Relaxed point defects in Sn7Ca3Sr6Se16 (Pm-3n)

Each is one defect in a periodic cell, named by the atoms that it adds and removes. Nearby atoms may have rearranged, and its site needn't be the most stable one. Unless it was free, the lattice is the bulk crystal's, which may come from another functional.

One interstitial Ca atom (Ca7Se32Sn14Sr12, charge +2), loosely relaxed in r2SCAN+rVV10:
65
Lattice="12.1713 0 0 0 12.1713 0 0 0 12.1713" pbc="T T T"
Sr 12.112 3.051 0.006
Se 12.144 6.065 0.013
Se 3.033 8.91 0.041
Sn 6.075 9.144 0.021
Se 9.048 9.072 0.023
Se 6.002 12.038 0.041
Sr 9.036 12.159 0.016
Ca 4.576 1.917 1.512
Se 3.209 12.012 2.927
Se 2.99 6.045 3.001
Sr 6.097 5.991 3.03
Se 9.164 6.004 2.967
Sn 3.063 9.152 3.004
Sn 9.163 3.048 3.128
Sn 12.086 6.191 3.051
Se 0.042 9.099 3.105
Se 6.133 9.075 3.064
Sn 9.13 9.132 3.05
Se 9.16 12.08 3.089
Sr 0.082 12.16 3.059
Se 6.429 2.901 3.225
Se 0.074 3.097 3.158
Ca 6.293 11.928 3.276
Sn 2.702 3.372 3.367
Se 2.93 3.094 6.01
Se 0.034 0.002 6.07
Se 9.207 3.019 6.056
Ca 12.148 3.054 6.114
Se 6.067 6.062 6.09
Sr 9.148 6.099 6.082
Se 12.158 6.103 6.085
Sr 2.998 6.162 6.113
Sr 6.086 9.126 6.146
Ca 12.162 9.132 6.09
Se 2.971 9.21 6.121
Se 9.189 9.168 6.113
Sn 3.028 12.115 6.084
Sn 9.16 12.128 6.125
Sr 6.076 2.995 6.173
Se 6.112 12.142 6.175
Se 3.099 0.027 8.96
Sn 9.233 3.056 9.024
Se 9.043 0.024 9.113
Se 0.02 3.067 9.06
Sn 2.949 3.083 9.104
Sr 6.086 6.144 9.13
Sn 12.137 6.131 9.115
Sn 3.015 9.078 9.096
Sn 9.126 9.138 9.121
Se 12.153 9.093 9.061
Ca 6.085 12.161 9.148
Sr 12.128 12.159 9.071
Se 6.16 3.019 9.202
Se 3.011 6.097 9.2
Se 9.157 6.098 9.188
Se 6.058 9.222 9.215
Se 2.897 3.051 11.847
Sn 6.441 3.329 11.823
Sr 2.907 11.874 11.925
Se 9.083 3.144 12.08
Se 6.119 6.01 12.141
Ca 2.986 5.997 12.153
Ca 9.158 6.125 12.162
Sr 12.11 9.061 12.168
Se 12.094 12.149 12.157

One interstitial Ca atom (Ca7Se32Sn14Sr12, charge +1, atomic moments summing to 0.5 μB), loosely relaxed in r2SCAN+rVV10:
65
Lattice="12.1713 0 0 0 12.1713 0 0 0 12.1713" pbc="T T T"
Sr 12.164 3.046 0.003
Ca 9.136 6.074 0.011
Se 12.149 6.067 0.036
Se 6.048 6.186 0.032
Sn 6.067 9.126 0.028
Sr 12.108 9.056 0.004
Sr 9.038 12.164 0.034
Se 3.021 8.941 0.076
Se 9.05 9.052 0.059
Se 9.247 3.081 0.321
Ca 4.777 2.085 1.306
Se 3.249 12.132 2.864
Sr 6.109 5.99 3.034
Se 9.178 5.99 2.998
Se 3.004 6.068 3
Sn 12.113 6.176 3.048
Sn 9.129 9.141 3.04
Sn 3.079 9.193 2.975
Sn 9.218 3.056 3.136
Se 0.04 9.1 3.11
Se 6.129 9.092 3.068
Se 9.159 12.048 3.109
Sr 0.097 12.158 3.055
Se 6.495 2.9 3.22
Se 0.132 3.085 3.161
Ca 6.266 11.962 3.237
Sn 2.767 3.327 3.298
Se 2.922 3.061 5.948
Sr 6.074 2.974 6.118
Ca 12.128 3.045 6.132
Sr 2.999 6.128 6.107
Se 6.069 6.054 6.099
Sr 9.146 6.081 6.109
Se 12.158 6.091 6.111
Sr 6.079 9.108 6.144
Ca 12.159 9.122 6.093
Se 9.186 9.156 6.148
Sn 3.015 12.114 6.068
Se 6.132 12.112 6.145
Sn 9.122 12.13 6.149
Se 0.047 12.163 6.069
Se 2.964 9.184 6.161
Se 9.189 3.009 6.26
Se 3.039 0.038 8.944
Se 5.74 2.92 9.026
Sn 2.969 3.006 9.042
Sn 9.179 3.075 9.093
Se 11.987 3.053 9.073
Sn 12.134 6.104 9.125
Sn 3.029 9.032 9.089
Sn 9.113 9.134 9.124
Se 12.129 9.079 9.063
Ca 6.036 12.147 9.132
Se 9.001 12.169 9.131
Sr 12.082 12.154 9.074
Se 3.007 6.135 9.193
Sr 6.087 6.063 9.162
Se 9.167 6.106 9.208
Se 6.037 9.179 9.206
Sn 6.69 3.517 11.572
Se 2.897 3.069 11.781
Sr 2.931 11.921 11.929
Ca 3.006 6.012 12.157
Se 6.018 12.059 12.168
Se 12.108 12.13 12.154

One interstitial Sn atom (Ca6Se32Sn15Sr12, charge +4), loosely relaxed in r2SCAN+rVV10:
65
Lattice="12.1713 0 0 0 12.1713 0 0 0 12.1713" pbc="T T T"
Se 9.003 3.108 0.037
Se 6.087 6.005 0.002
Se 12.138 6.049 0.017
Sn 6.094 9.156 0.048
Sr 9.059 12.122 0.001
Se 9.049 9.057 0.146
Se 5.981 12.058 0.097
Se 3.066 8.918 0.183
Sn 4.538 2.09 1.544
Se 3.277 12.034 2.839
Sn 3.121 9.186 2.922
Se 9.192 5.904 2.978
Se 3.037 6.065 2.992
Sn 9.146 9.181 2.99
Sr 0.101 12.128 3.037
Se 0.105 3.052 3.079
Sn 9.231 3.096 3.071
Sr 6.132 6.002 3.069
Sn 12.077 6.224 3.057
Se 0.062 9.078 3.109
Se 6.131 9.068 3.056
Se 9.18 11.984 3.073
Se 6.488 2.852 3.234
Ca 6.284 11.947 3.232
Sn 2.677 3.474 3.379
Se 2.99 3.062 5.949
Se 9.21 3.015 6.106
Ca 12.149 3.039 6.096
Se 6.072 6.049 6.106
Sr 9.15 6.101 6.105
Se 12.167 6.086 6.067
Ca 12.151 9.126 6.1
Sn 3.039 12.065 6.075
Sn 9.17 12.1 6.121
Se 0.008 12.168 6.056
Sr 6.117 2.991 6.212
Sr 3.009 6.16 6.152
Sr 6.093 9.126 6.153
Se 9.187 9.165 6.208
Se 6.074 12.145 6.157
Se 2.969 9.204 6.277
Se 3.099 0.21 8.893
Sn 9.3 2.98 8.946
Sn 3.002 3.007 9.033
Se 12.123 3.045 9.036
Se 9.033 0.12 9.097
Sn 12.112 6.142 9.11
Sr 6.091 6.179 9.136
Sn 3.091 9.033 9.104
Sn 9.202 9.069 9.059
Se 12.018 9.073 9.063
Sr 12.11 12.139 9.06
Ca 6.088 12.16 9.131
Se 9.16 6.174 9.201
Se 3.018 6.257 9.225
Se 5.906 9.239 9.236
Se 6.03 3.013 9.274
Se 2.869 3.017 11.77
Sn 6.394 3.36 11.864
Sr 2.928 11.879 11.873
Sr 12.056 3.031 12.115
Ca 2.962 6.015 12.147
Se 12.113 12.145 12.14
Ca 9.163 6.119 12.164
Sr 12.125 9.065 12.163

One interstitial Sn atom (Ca6Se32Sn15Sr12, charge +2), loosely relaxed in r2SCAN+rVV10:
65
Lattice="12.1713 0 0 0 12.1713 0 0 0 12.1713" pbc="T T T"
Se 12.132 6.079 0.03
Se 9.089 9.046 0.012
Sr 12.15 9.09 -0.001
Se 3.055 8.963 0.134
Sn 4.508 2.079 1.591
Se 3.004 6.037 2.988
Sr 6.113 6.034 3.043
Se 9.176 5.952 2.965
Sn 12.068 6.224 3.038
Se 6.149 9.104 3.036
Sn 3.043 9.171 2.992
Sn 9.089 9.19 3.041
Se 0.104 3.078 3.122
Sn 9.189 3.087 3.1
Se 0.052 9.087 3.112
Se 3.139 11.926 3.051
Ca 6.199 11.98 3.144
Se 9.107 12.033 3.072
Sr 0.038 12.14 3.065
Se 6.477 2.944 3.264
Sn 2.691 3.437 3.356
Se 2.955 3.104 5.946
Se 0.05 0.004 6.08
Se 9.209 3.022 6.087
Ca 12.154 3.049 6.105
Se 6.064 6.062 6.092
Sr 9.14 6.101 6.088
Se 12.157 6.104 6.093
Sr 3.002 6.172 6.117
Sr 6.09 9.132 6.108
Ca 12.156 9.138 6.097
Se 9.187 9.166 6.104
Sn 3.01 12.088 6.102
Se 6.131 12.15 6.129
Sn 9.127 12.112 6.114
Sr 6.08 2.999 6.195
Se 2.966 9.213 6.228
Se 3.11 0.077 9.034
Sn 9.256 3.038 8.995
Se 12.165 3.055 9.045
Se 9.064 0.02 9.095
Sn 2.951 3.06 9.081
Sr 6.082 6.133 9.129
Sn 12.139 6.146 9.113
Sn 3.042 9.104 9.114
Sn 9.133 9.127 9.113
Se 12.129 9.087 9.064
Ca 6.096 12.115 9.139
Sr 12.157 12.151 9.09
Se 6.116 2.988 9.223
Se 9.156 6.088 9.187
Se 3.014 6.16 9.189
Se 6.042 9.189 9.166
Se 2.849 3.137 11.778
Sn 6.403 3.256 11.859
Sr 3.015 11.963 12.041
Se 9.061 3.116 12.144
Se 6.109 5.912 12.147
Ca 2.974 6.061 12.13
Sn 6.131 9.136 12.145
Se 6.093 11.865 12.145
Sr 12.086 3.06 12.152
Ca 9.152 6.11 12.157
Sr 9.083 12.119 12.169
Se 12.146 12.169 12.17

One interstitial Sn atom (Ca6Se32Sn15Sr12, charge +3, atomic moments summing to 0.7 μB), relaxed in r2SCAN+rVV10:
65
Lattice="12.1713 0 0 0 12.1713 0 0 0 12.1713" pbc="T T T"
Se 9.031 3.097 0.029
Se 12.128 6.07 0.038
Sn 6.117 9.149 0.008
Se 6.04 11.918 0.019
Se 9.066 9.049 0.08
Se 3.052 8.948 0.198
Sn 4.517 2.11 1.559
Se 3.217 11.961 2.935
Se 9.179 5.906 2.975
Se 3.025 6.065 2.992
Sn 12.074 6.223 3.041
Se 6.18 9.08 3.049
Sn 3.052 9.189 2.957
Sn 9.084 9.19 3
Sr 0.068 12.13 3.041
Se 0.104 3.059 3.095
Sn 9.203 3.096 3.087
Sr 6.127 6.016 3.056
Se 0.103 9.084 3.11
Se 9.14 11.981 3.065
Ca 6.239 11.959 3.173
Se 6.487 2.885 3.264
Sn 2.681 3.466 3.349
Se 2.978 3.085 5.928
Se 0.074 0.001 6.063
Se 9.21 3.024 6.108
Ca 12.152 3.046 6.099
Se 6.07 6.061 6.104
Sr 9.155 6.102 6.098
Se 12.163 6.096 6.096
Sr 3 6.173 6.143
Sr 6.085 9.139 6.13
Ca 12.15 9.132 6.103
Sn 3.014 12.075 6.09
Se 6.153 12.146 6.138
Sn 9.123 12.097 6.122
Sr 6.108 2.991 6.217
Se 9.179 9.164 6.16
Se 2.966 9.208 6.297
Se 3.106 0.216 8.962
Sn 2.969 3.015 9.05
Sn 9.289 3.021 8.96
Se 12.152 3.046 9.035
Se 9.059 0.032 9.093
Sr 6.087 6.161 9.147
Sn 12.115 6.154 9.101
Sn 3.087 9.062 9.122
Sn 9.181 9.111 9.071
Se 12.016 9.082 9.069
Ca 6.101 12.135 9.131
Sr 12.139 12.144 9.072
Se 6.078 3 9.246
Se 9.159 6.097 9.187
Se 3.019 6.282 9.212
Se 5.928 9.213 9.197
Se 2.841 3.085 11.76
Sn 6.403 3.307 11.855
Sr 2.97 11.924 11.954
Sr 12.06 3.043 12.124
Ca 2.959 6.044 12.138
Se 12.134 12.155 12.147
Se 6.091 5.94 12.167
Ca 9.151 6.11 12.159
Sr 12.132 9.082 12.17
Sr 9.082 12.108 12.167

One interstitial Sn atom (Ca6Se32Sn15Sr12, charge +1, atomic moments summing to 0.6 μB), loosely relaxed in r2SCAN+rVV10:
65
Lattice="12.1713 0 0 0 12.1713 0 0 0 12.1713" pbc="T T T"
Se 12.161 6.092 0.049
Se 9.104 9.054 0.014
Sr 9.095 12.145 0
Se 12.155 12.166 0.012
Se 3.063 8.999 0.125
Se 9.155 3.125 0.211
Sn 4.651 2.282 1.469
Se 3 5.988 2.987
Sr 6.099 6.007 3.014
Se 9.175 5.961 2.976
Sn 12.089 6.192 3.037
Se 6.169 9.117 3.015
Sn 2.988 9.152 3.044
Sn 9.037 9.196 3.02
Se 0.127 3.051 3.126
Sn 9.247 3.083 3.069
Se 0.066 9.066 3.116
Se 3.073 11.874 3.121
Ca 6.108 12.048 3.084
Se 9.062 12.027 3.068
Sr 12.167 12.131 3.074
Se 6.571 2.936 3.292
Sn 2.728 3.358 3.315
Se 2.959 3.073 5.921
Ca 12.154 3.038 6.112
Sr 3.001 6.136 6.11
Se 6.065 6.065 6.069
Sr 9.137 6.095 6.095
Se 12.154 6.091 6.117
Sr 6.076 9.131 6.084
Ca 12.147 9.127 6.105
Se 9.176 9.158 6.108
Sn 2.994 12.057 6.079
Se 6.117 12.141 6.108
Sn 9.094 12.11 6.105
Se 0.035 12.16 6.093
Sr 6.079 2.992 6.169
Se 9.212 3.022 6.207
Se 2.954 9.18 6.226
Sn 3.024 2.936 9.037
Sn 9.27 3.03 8.992
Se 3.095 0.078 9.096
Se 5.865 2.973 9.13
Se 12.039 3.042 9.052
Sr 6.077 6.121 9.102
Sn 12.149 6.125 9.117
Sn 9.143 9.125 9.105
Se 12.081 9.074 9.068
Se 6 9.18 9.147
Ca 6.073 12.123 9.129
Sr 12.159 12.14 9.111
Se 9.054 12.16 9.093
Se 9.151 6.073 9.196
Se 3.016 6.207 9.19
Sn 3.066 9.072 9.157
Se 2.851 3.16 11.714
Sn 6.501 3.369 11.771
Se 6.141 6.023 12.122
Ca 3.012 6.075 12.141
Sn 6.127 9.16 12.135
Se 6.113 11.889 12.109
Sr 3.041 12.05 12.145
Sr 12.126 3.056 12.165
Ca 9.186 6.113 12.17
Sr 0 9.104 12.17

Se in place of one Sr atom (Ca6Se33Sn14Sr11, charge -2), loosely relaxed in r2SCAN+rVV10:
64
Lattice="12.1713 0 0 0 12.1713 0 0 0 12.1713" pbc="T T T"
Se 1.682 0.673 -0.001
Ca 3.111 6.123 0.009
Ca 9.135 6.09 -0.001
Se 6.127 6.223 0
Sn 5.96 9.176 0.002
Se 3.236 3.257 0.081
Se 9.18 9.064 0.054
Sr 0.164 0.037 2.945
Sn 3.181 3.067 2.915
Se 5.983 2.969 3.034
Sn 9.238 3.039 3.031
Se 3.045 5.888 3.001
Sn 0.059 6.076 3.04
Sr 6.104 6.078 3.003
Se 9.175 6.096 2.973
Sn 9.227 9.148 2.976
Se 6.112 9.178 3.025
Ca 6.087 12.154 3.021
Se 9.105 0.011 3.06
Se 12.035 3.088 3.11
Se 0.007 9.122 3.097
Sn 3.145 9.299 3.051
Se 3.216 11.99 3.159
Se 3.034 9.119 5.942
Se 9.206 3.03 6.03
Se 0.034 0.005 6.075
Ca 0.013 3.026 6.079
Sr 6.082 2.996 6.091
Se 0.031 6.089 6.08
Sr 3.045 6.065 6.1
Se 6.117 6.079 6.09
Sr 9.186 6.094 6.082
Ca 0.065 9.154 6.077
Sr 6.134 9.156 6.089
Se 9.25 9.157 6.143
Sn 3.124 12.112 6.087
Se 6.148 12.161 6.084
Sn 9.191 12.165 6.073
Se 2.989 3.021 6.197
Se 11.994 3.083 9.048
Se 3.225 11.89 9.007
Se 9.104 0.09 9.091
Se 5.921 2.971 9.144
Sn 0.047 6.084 9.133
Se 0.22 9.109 9.052
Ca 6.09 12.16 9.148
Sr 0.188 0.03 9.196
Sn 3.128 3.027 9.154
Sn 9.217 3.025 9.165
Se 3.032 5.815 9.196
Sr 6.097 6.088 9.171
Se 9.17 6.18 9.19
Sn 3.102 9.211 9.176
Se 6.318 9.189 9.151
Sn 9.16 9.152 9.17
Se 3.133 9.024 12.033
Se 9.169 3.111 12.122
Se 11.669 11.884 12.149
Sr 8.809 0.025 12.165
Se 5.855 0.101 12.169
Sn 6 2.948 12.168
Sr 0.026 3.044 12.161
Se 0.042 6.05 12.167
Sr 0.11 9.012 12.164

Se in place of one Sr atom (Ca6Se33Sn14Sr11, charge -4), loosely relaxed in r2SCAN+rVV10:
64
Lattice="12.1713 0 0 0 12.1713 0 0 0 12.1713" pbc="T T T"
Sr 0.011 3.058 0.031
Se 9.083 3.161 0.001
Ca 3.083 5.777 0.024
Se 0.04 6.141 0.027
Se 6.191 6.113 0.027
Ca 9.181 6.119 0.006
Sn 5.981 9.072 0.038
Se 9.266 9.059 0.035
Sr 0.309 9.349 0.022
Se 11.679 0.175 0.185
Se 3.309 8.481 0.194
Se 3.078 0.12 2.73
Ca 5.986 0.002 2.942
Sn 3.078 2.822 2.921
Se 6.064 2.975 3.019
Sn 9.158 2.994 3.008
Sr 6.075 6.096 3.023
Se 9.153 6.13 2.993
Sn 3.085 9.092 3.048
Sn 9.178 9.117 2.983
Sr 0.014 0.034 3.073
Se 9 0.038 3.107
Sn 0.077 6.122 3.06
Se 3.012 6.156 3.073
Se 12.157 9.122 3.139
Se 6.088 9.185 3.082
Se 12.132 3.107 3.154
Sn 3.092 12.149 5.827
Se 6.158 0.011 5.99
Se 2.984 3.066 6.006
Se 2.988 9.158 6.002
Se 0.002 0.027 6.141
Ca 0.027 3.037 6.121
Sr 6.071 3.011 6.088
Se 9.206 3.046 6.087
Se 0.013 6.114 6.106
Se 6.109 6.104 6.116
Sr 9.179 6.109 6.106
Ca 0.049 9.19 6.125
Se 9.206 9.171 6.108
Sn 9.151 12.168 6.099
Sr 3.021 6.12 6.16
Sr 6.062 9.194 6.156
Se 3.293 0.171 8.458
Ca 6.082 0.042 9.147
Sn 3.075 3.023 9.132
Se 6.096 3.025 9.143
Se 12.156 3.085 9.084
Se 12.141 9.096 9.056
Se 9.11 12.167 9.098
Sn 9.184 3.087 9.186
Se 3.021 5.971 9.233
Sr 6.07 6.148 9.207
Se 9.152 6.069 9.202
Sn 0.117 6.172 9.2
Sn 9.189 9.208 9.196
Se 6.174 9.261 9.219
Sr 0.255 0.018 9.334
Sn 3.065 9.715 9.666
Se 2.367 11.451 11.388
Se 5.908 0.094 12.139
Se 3.07 2.941 12.117
Sn 5.963 2.889 12.156
Sr 8.856 12.141 12.167

Se in place of one Sr atom (Ca6Se33Sn14Sr11, charge -1, atomic moments summing to 0.7 μB), loosely relaxed in r2SCAN+rVV10:
64
Lattice="12.1713 0 0 0 12.1713 0 0 0 12.1713" pbc="T T T"
Se 5.847 0.149 0.001
Se 1.75 0.607 0.041
Sn 6.03 2.958 0.001
Ca 9.146 6.09 0
Ca 3.116 6.159 0.004
Se 6.133 6.271 0.003
Se 3.255 3.302 0.087
Se 9.178 9.067 0.075
Sr 0.129 0.023 2.949
Sn 3.184 3.124 2.911
Se 5.992 2.973 3.034
Sn 9.244 3.036 3.032
Se 3.059 5.966 2.999
Sn 0.019 6.074 3.039
Sr 6.122 6.081 3.005
Se 9.195 6.081 2.974
Sn 9.225 9.142 2.972
Se 6.059 9.191 3.021
Ca 6.092 12.167 3.01
Se 12.054 3.078 3.109
Se 12.141 9.11 3.1
Sn 3.137 9.257 3.057
Se 9.091 12.164 3.068
Se 3.184 12.04 3.301
Se 3.012 9.12 5.885
Se 9.208 3.016 6.009
Ca 0.006 3.021 6.078
Sr 6.097 2.996 6.094
Sr 3.041 6.029 6.096
Se 0.027 6.071 6.069
Se 6.109 6.071 6.093
Sr 9.179 6.087 6.087
Ca 0.037 9.128 6.071
Sr 6.126 9.144 6.091
Sn 3.022 12.114 6.091
Se 0.176 12.157 6.075
Se 6.202 12.158 6.089
Sn 9.106 12.167 6.078
Se 2.986 2.92 6.217
Se 9.234 9.159 6.168
Se 3.194 11.929 8.883
Se 12.001 3.072 9.049
Se 0.24 9.099 9.043
Se 9.093 0.123 9.093
Sn 0.025 6.073 9.139
Sr 0.149 0.016 9.185
Ca 6.097 0.003 9.166
Sn 3.13 3.047 9.198
Se 5.92 2.973 9.152
Sn 9.215 3.009 9.179
Se 3.039 5.851 9.187
Sr 6.109 6.088 9.173
Se 9.185 6.213 9.196
Sn 9.145 9.123 9.163
Sn 3.077 9.16 9.162
Se 6.323 9.203 9.156
Se 3.146 9.07 11.95
Se 9.197 3.106 12.109
Se 11.687 11.899 12.141
Sr 8.806 0.026 12.168
Sr 0.074 3.017 12.16
Se 0.046 6.024 12.156
Sr 0.111 8.998 12.163
Sn 6.001 9.16 12.168

Se in place of one Sr atom (Ca6Se33Sn14Sr11, charge -3, atomic moments summing to 0.7 μB), relaxed in r2SCAN+rVV10:
64
Lattice="12.1713 0 0 0 12.1713 0 0 0 12.1713" pbc="T T T"
Sr 8.938 0.002 0.01
Se 5.976 0.11 0.031
Sn 5.979 2.901 0.015
Sr 0.026 3.048 0.034
Se 9.108 3.155 0.036
Ca 3.086 5.84 0.034
Se 0.029 6.134 0.02
Ca 9.172 6.12 0.01
Se 6.163 6.162 0.039
Se 9.236 9.068 0.027
Sn 5.993 9.098 0.058
Se 11.811 0.113 0.153
Se 3.238 8.59 0.165
Se 3.08 0.067 2.823
Sn 3.095 2.878 2.938
Ca 6.015 0.004 2.982
Se 6.019 2.973 3.037
Sn 9.178 2.991 3.021
Sr 6.086 6.093 3.034
Se 9.168 6.171 2.997
Sn 9.19 9.097 2.991
Sr 12.168 0.025 3.068
Se 9.016 0.082 3.114
Sn 0.057 6.117 3.056
Se 3.025 6.128 3.053
Sn 3.091 9.076 3.069
Se 12.152 9.114 3.115
Se 6.071 9.188 3.079
Se 12.098 3.096 3.153
Sn 3.02 12.159 5.779
Se 6.185 0.012 6.037
Se 2.976 3.074 6.026
Se 2.977 9.18 5.988
Se 0.056 0.017 6.113
Sn 9.108 0.003 6.098
Ca 0.019 3.042 6.122
Sr 6.069 3.014 6.107
Se 9.201 3.04 6.122
Se 0.012 6.109 6.101
Sr 3.021 6.124 6.147
Se 6.105 6.106 6.126
Sr 9.174 6.105 6.114
Ca 0.026 9.169 6.104
Se 9.198 9.172 6.107
Sr 6.066 9.192 6.152
Se 3.225 0.157 8.478
Sn 3.076 3.059 9.137
Se 12.159 3.079 9.089
Se 12.143 9.097 9.053
Se 9.079 12.149 9.108
Ca 6.032 0.027 9.213
Se 6.088 3.008 9.165
Sn 9.176 3.085 9.187
Se 3.025 5.98 9.234
Sn 0.081 6.13 9.19
Sr 6.08 6.126 9.215
Se 9.159 6.052 9.211
Se 6.126 9.248 9.224
Sn 9.166 9.215 9.191
Sr 0.2 0.007 9.272
Sn 3.063 9.506 9.556
Se 2.607 11.548 11.122
Se 3.082 2.98 12.156
Sr 0.259 9.308 12.16

Se in place of one Sr atom (Ca6Se33Sn14Sr11, charge +1, atomic moments summing to 0.7 μB), loosely relaxed in r2SCAN+rVV10:
64
Lattice="12.1713 0 0 0 12.1713 0 0 0 12.1713" pbc="T T T"
Sr 12.165 3.023 0.017
Se 0.049 6.064 0.007
Sr 0.061 9.143 0.002
Se 9.15 9.071 0.117
Se 3.115 2.98 0.273
Se 9.164 5.878 2.945
Se 6.313 2.963 2.991
Sn 0.012 6.086 3.043
Sr 6.09 6.082 3.024
Se 3.02 6.197 2.952
Sn 3.085 9.113 2.975
Sn 9.18 9.135 2.969
Se 5.88 9.191 2.983
Se 9.024 11.95 3.033
Sr 0.017 12.154 3.035
Se 0.224 3.053 3.135
Sn 9.119 3.064 3.081
Se 11.99 9.085 3.111
Ca 6.057 12.162 3.088
Se 3.116 0.107 3.281
Sn 3.007 2.993 3.253
Se 9.207 3.007 5.929
Se 2.953 9.154 5.943
Ca 0.004 3.036 6.099
Sr 6.095 3.008 6.078
Sr 3.006 6.067 6.097
Se 6.073 6.075 6.075
Sr 9.147 6.082 6.063
Se 12.163 6.074 6.095
Sr 6.073 9.137 6.067
Ca 12.141 9.102 6.089
Sn 2.877 12.033 6.065
Se 0.138 12.142 6.083
Sn 9.056 12.106 6.074
Se 6.227 12.154 6.071
Se 9.171 9.149 6.23
Se 2.978 2.965 6.28
Se 3.104 11.961 8.858
Se 9.014 0.137 9.097
Sn 9.17 2.996 9.065
Sn 3.095 3.07 9.142
Se 11.969 3.064 9.076
Sr 6.085 6.091 9.128
Sn 12.148 6.088 9.125
Sn 9.24 9.087 9.103
Se 12.133 9.098 9.06
Sn 3.127 9.184 9.1
Se 6.031 9.204 9.148
Sr 0.013 12.169 9.131
Ca 6.037 12.168 9.066
Se 5.905 2.978 9.169
Se 3.026 5.873 9.219
Se 9.162 6.23 9.185
Se 9.065 3.106 11.983
Se 3.438 0.606 12.096
Se 3.128 9.108 12.061
Sn 5.971 9.08 12.142
Se 12.158 0.019 12.167
Se 5.82 0.152 12.163
Sn 6.244 3.189 12.164
Ca 9.185 6.126 12.156
Ca 3.033 6.222 12.158
Se 6.083 6.16 12.161
Sr 9.116 12.142 12.157

Se in place of one Ca atom (Ca5Se33Sn14Sr12, charge +2), relaxed in r2SCAN+rVV10:
64
Lattice="12.1713 0 0 0 12.1713 0 0 0 12.1713" pbc="T T T"
Sr 9.128 0.002 0.02
Se 0.048 0.052 0.009
Se 6.092 0.21 0.016
Sr -0.001 3.127 0.019
Se 3.195 3.244 0.032
Ca 9.125 6.124 0.033
Se 12.014 6.122 0.041
Se 6.221 6.244 0.016
Sn 6.06 9.018 0.046
Sr 0.029 9.112 0.013
Sr 3.085 12.025 0.044
Sn 6.241 2.972 0.054
Se 9.104 9.081 0.066
Se 6.292 2.962 2.982
Se 9.13 5.999 2.985
Sn 0.014 6.139 2.971
Se 2.962 6.112 2.993
Sr 6.041 6.079 3.018
Sn 9.117 9.123 3.026
Se 6.018 9.184 3.001
Sr 12.166 0.007 3.076
Se 3.112 0.059 3.091
Se 0.186 3.084 3.122
Sn 9.1 3.086 3.091
Sn 3.024 9.053 3.056
Se 12.12 9.094 3.109
Se 9.061 12.062 3.089
Ca 6.101 12.157 3.071
Sn 2.955 3.138 3.179
Se 2.96 9.162 5.893
Se 9.205 3.028 5.985
Sr 2.996 6.112 6.018
Sn 3.02 12.071 5.955
Sn 9.113 12.13 6.029
Se 2.989 3.033 6.126
Sr 6.12 3.003 6.071
Ca 12.156 3.047 6.094
Se 6.045 6.069 6.138
Sr 9.14 6.101 6.066
Sr 6.079 9.14 6.086
Ca 12.143 9.136 6.087
Se 0.033 12.169 6.09
Se 6.107 12.156 6.086
Se 9.176 9.177 6.15
Se 12.169 6.097 6.256
Sn 3.157 2.757 8.963
Se 9.068 0.118 9.117
Sn 9.203 2.935 9.071
Se 11.99 3.103 9.081
Sn 9.197 9.133 9.12
Se 12.043 9.069 9.075
Se 3.117 12.084 9.146
Ca 6.106 12.152 9.121
Sr 12.157 12.17 9.113
Se 5.903 2.955 9.157
Sr 6.076 6.06 9.208
Sn 11.99 6.122 9.154
Se 9.178 6.261 9.196
Se 6 9.167 9.179
Sn 3.153 9.168 9.254
Se 2.867 5.971 9.355
Se 3.05 5.55 11.668
Se 9.066 3.124 12.028
Se 3.107 8.992 12.013

Se in place of one Ca atom (Ca5Se33Sn14Sr12, charge -2), relaxed in r2SCAN+rVV10:
64
Lattice="12.1713 0 0 0 12.1713 0 0 0 12.1713" pbc="T T T"
Se 0.064 0.044 0
Sr 9.162 0.027 0.015
Se 6.149 0.162 0.03
Ca 9.136 6.102 0.025
Se 3.112 8.957 0.016
Sn 6.058 8.995 0.04
Se 9.158 9.114 0.04
Sr 3.136 12.004 0.037
Sn 6.134 2.998 0.057
Se 6.283 6.279 0.078
Se 11.994 6.158 0.199
Se 3.262 2.81 0.333
Sn 0.022 6.132 2.927
Se 2.977 6.192 2.862
Sn 3.08 8.958 2.884
Se 9.105 5.975 3.031
Sr 6.02 6.069 3.013
Se 5.98 9.181 3.043
Sn 9.165 9.161 2.994
Sr 0.02 0.038 3.056
Se 3.128 0.138 3.13
Se 6.278 2.955 3.051
Se 0.175 3.1 3.105
Sn 9.135 3.15 3.072
Se 12.065 9.145 3.108
Se 9.071 12.041 3.091
Ca 6.096 12.163 3.053
Sn 3.032 3.038 3.155
Sr 2.935 6.11 5.903
Se 9.2 3.026 6.014
Se 12.165 0.013 6.081
Sr 6.08 3.016 6.117
Ca 0.002 3.071 6.091
Se 2.966 3.051 6.138
Se 6.008 6.072 6.133
Sr 9.078 6.09 6.121
Sr 6.028 9.128 6.112
Ca 12.129 9.135 6.092
Se 2.924 9.194 6.132
Se 9.151 9.168 6.126
Sn 3.033 12.151 6.08
Se 6.09 12.156 6.1
Sn 9.123 12.156 6.09
Se 12.09 6.112 6.247
Se 2.797 6.431 8.883
Se 0.005 3.076 9.035
Sr 0.013 0.024 9.111
Sn 12.112 6.141 9.099
Se 12.03 9.138 9.058
Se 9.066 12.054 9.117
Se 3.13 12.162 9.143
Se 6.116 2.932 9.169
Sn 3.045 2.978 9.155
Sn 9.118 3.158 9.221
Se 9.002 5.985 9.208
Sn 3.06 9.238 9.167
Se 5.963 9.179 9.175
Sn 9.125 9.188 9.16
Ca 6.086 12.159 9.162
Sr 5.828 6.02 9.308
Se 3.059 5 10.991
Se 9.244 3.117 12.117
Sr 0.249 3.216 12.122
Sr 0.061 9.096 12.167
